Relaxed structures: CaFI

Films of CaFI with (11-20) faces were cut to different thicknesses. Each has the bulk's composition, and bare surfaces. Indices refer to the conventional cell of the ordered crystal (P63/mmc). The in-plane lattice was held at the bulk's, and all atoms relaxed.

CaFI (P63/mmc), relaxed in PBE:
{"group": "P6_3/mmc", "cell": {"a": 5.524, "c": 8.562}, "sites": [["Ca", "2b", 0, 0, 0.25], ["F", "2a", 0, 0, 0], ["I", "2d", "1/3", "2/3", 0.75]]}

The (11-20) surface of CaFI (P63/mmc), 5.5 Å film, relaxed in PBE:
12
Lattice="8.5617 0 0 0 9.5684 0 0 0 15.7622" pbc="T T F"
F 0 4.784 6.179
F 4.281 4.784 6.179
I 2.14 1.449 6.554
I 6.421 8.119 6.554
Ca 2.14 4.514 6.683
Ca 6.421 5.054 6.683
Ca 6.421 0.27 9.079
Ca 2.14 9.299 9.079
I 6.421 3.335 9.209
I 2.14 6.233 9.209
F 0 0 9.584
F 4.281 0 9.584

The (11-20) surface of CaFI (P63/mmc), 8.3 Å film, relaxed in PBE:
18
Lattice="8.5617 0 0 0 9.5684 0 0 0 18.5243" pbc="T T F"
F 0 4.784 6.173
F 4.281 4.784 6.173
I 2.14 1.516 6.494
I 6.421 8.053 6.494
Ca 2.14 4.505 6.617
Ca 6.421 5.064 6.617
F 0 0 9.262
F 4.281 0 9.262
Ca 2.14 0.089 9.262
I 6.421 3.369 9.262
I 2.14 6.2 9.262
Ca 6.421 9.48 9.262
Ca 2.14 4.505 11.907
Ca 6.421 5.064 11.907
I 2.14 1.516 12.03
I 6.421 8.053 12.03
F 0 4.784 12.351
F 4.281 4.784 12.351

The (11-20) surface of CaFI (P63/mmc), 11.0 Å film, relaxed in PBE:
24
Lattice="8.5617 0 0 0 9.5684 0 0 0 21.2865" pbc="T T F"
F 0 4.784 6.144
F 4.281 4.784 6.144
I 2.14 1.501 6.548
I 6.421 8.067 6.548
Ca 2.14 4.516 6.617
Ca 6.421 5.052 6.617
Ca 6.421 0.022 9.238
I 6.421 3.267 9.163
I 2.14 6.302 9.163
Ca 2.14 9.546 9.238
F 0 0 9.444
F 4.281 0 9.444
F 0 4.784 11.843
F 4.281 4.784 11.843
Ca 2.14 4.762 12.048
Ca 6.421 4.807 12.048
I 2.14 1.517 12.124
I 6.421 8.051 12.124
Ca 6.421 0.268 14.67
I 6.421 3.283 14.739
I 2.14 6.285 14.739
Ca 2.14 9.301 14.67
F 0 0 15.142
F 4.281 0 15.142
